Relaxed structures from a DFT study of these cases:
- perovskite CaTiO3 with 4 Zr for Ti in 8 formula units; one quasi-random cell, stress-free
- perovskite CaZrO3; stress-free

They can include metastable forms, forms that only their symmetry keeps from distorting, and reference structures, such as a clean host or a free molecule. Many lattices were held, and may come from another functional. Learned potentials proposed many of the starting structures, and made any amorphous part.

A crystal, started in the perovskite structure (8 Ca, 24 O, 4 Ti and 4 Zr atoms), relaxed in PBEsol with the lattice free:
40
Lattice="7.8346 0.0228 -0.1169 0.0228 7.8054 -0.0182 -0.1168 -0.0182 7.807" pbc="T T T"
O 5.537 1.558 -0.058
Ca 7.635 0.086 0.016
Ca 3.737 0.087 0.173
O 7.825 5.471 1.308
O 1.668 0.087 1.448
O 7.775 2.352 1.464
O 5.329 3.849 1.559
Ti 5.98 2.002 1.806
Zr 5.878 5.876 1.823
Zr 1.943 5.865 1.87
Ti 2.024 1.913 2.001
O 6.362 0.099 2.111
O 3.823 1.593 2.207
O 2.166 3.834 2.287
O 3.907 6.288 2.282
Ca 4.09 3.842 3.608
O 6.136 2.4 3.713
Ca 0.164 3.785 3.651
O 1.571 1.631 3.821
O 6.287 5.359 3.775
O 1.544 6.222 3.885
Ca 3.574 0.009 4.001
Ca 7.715 0.048 4.027
O 5.564 0.023 5.137
O 3.785 5.493 5.346
O 3.765 2.369 5.428
O 1.447 3.941 5.576
Zr 5.789 1.97 5.734
Zr 5.825 5.863 5.728
Ti 1.877 5.741 5.759
Ti 1.928 1.864 5.891
O 2.333 0.069 6.01
O -0.004 1.603 6.134
O 0.022 6.287 6.174
O 6.056 3.915 6.349
Ca 3.901 3.857 7.479
Ca 0.222 3.812 7.625
O 2.176 2.278 7.715
O 2.274 5.518 7.66
O 5.365 6.376 7.67

A crystal, started in the perovskite structure (8 Ca, 24 O, 4 Ti and 4 Zr atoms), relaxed in r2SCAN+rVV10 with the lattice free:
40
Lattice="7.8481 0.0215 -0.1126 0.0216 7.8185 -0.0172 -0.1125 -0.0172 7.8192" pbc="T T T"
O 5.547 1.562 -0.054
Ca 7.654 0.087 0.021
Ca 3.742 0.084 0.168
O 7.84 5.486 1.317
O 1.672 0.088 1.463
O 7.786 2.35 1.469
O 5.343 3.852 1.566
Ti 5.987 2.004 1.813
Zr 5.887 5.885 1.831
Zr 1.947 5.875 1.875
Ti 2.029 1.919 1.999
O 6.368 0.101 2.119
O 3.83 1.598 2.213
O 2.172 3.838 2.281
O 3.914 6.289 2.294
Ca 4.09 3.85 3.62
O 6.15 2.401 3.722
Ca 0.168 3.795 3.661
O 1.576 1.642 3.827
O 6.302 5.375 3.786
O 1.542 6.221 3.894
Ca 3.587 0.014 4.007
Ca 7.731 0.05 4.029
O 5.58 0.022 5.155
O 3.773 2.364 5.44
O 3.791 5.505 5.355
O 1.46 3.947 5.591
Zr 5.804 1.973 5.746
Zr 5.837 5.872 5.741
Ti 1.884 5.757 5.771
Ti 1.931 1.87 5.896
O 2.333 0.07 6.016
O 0.002 1.609 6.144
O 0.027 6.289 6.192
O 6.068 3.921 6.358
Ca 3.909 3.863 7.498
Ca 0.224 3.821 7.638
O 2.183 2.274 7.73
O 2.287 5.538 7.674
O 5.374 6.379 7.686

A crystal, started in the perovskite structure (8 Ca, 24 O, 4 Ti and 4 Zr atoms), relaxed in LDA with the lattice free:
40
Lattice="7.7582 0.0223 -0.126 0.0224 7.7238 -0.0169 -0.1259 -0.0169 7.7305" pbc="T T T"
O 5.477 1.528 -0.062
Ca 7.545 0.09 0.015
Ca 3.687 0.091 0.17
O 7.746 5.398 1.275
O 1.647 0.089 1.423
O 7.707 2.328 1.437
O 5.26 3.805 1.531
Ti 5.906 1.979 1.783
Zr 1.921 5.806 1.85
Zr 5.817 5.815 1.8
Ti 1.996 1.901 1.961
O 6.314 0.098 2.089
O 3.796 1.573 2.185
O 2.15 3.793 2.274
O 3.867 6.233 2.271
Ca 0.17 3.744 3.605
Ca 4.054 3.804 3.563
O 6.082 2.385 3.669
O 6.227 5.28 3.733
O 1.55 1.611 3.79
O 1.511 6.162 3.848
Ca 3.519 0.02 3.957
Ca 7.632 0.055 3.987
O 5.499 0.022 5.054
O 3.738 5.421 5.284
O 3.718 2.352 5.364
O 1.42 3.889 5.524
Zr 5.725 1.95 5.671
Ti 1.852 5.698 5.703
Zr 5.759 5.803 5.664
Ti 1.895 1.855 5.815
O 2.306 0.057 5.947
O -0.01 1.575 6.087
O 0.016 6.233 6.123
O 5.991 3.874 6.305
Ca 3.852 3.818 7.385
Ca 0.221 3.768 7.545
O 2.154 2.255 7.646
O 2.253 5.457 7.584
O 5.294 6.33 7.588
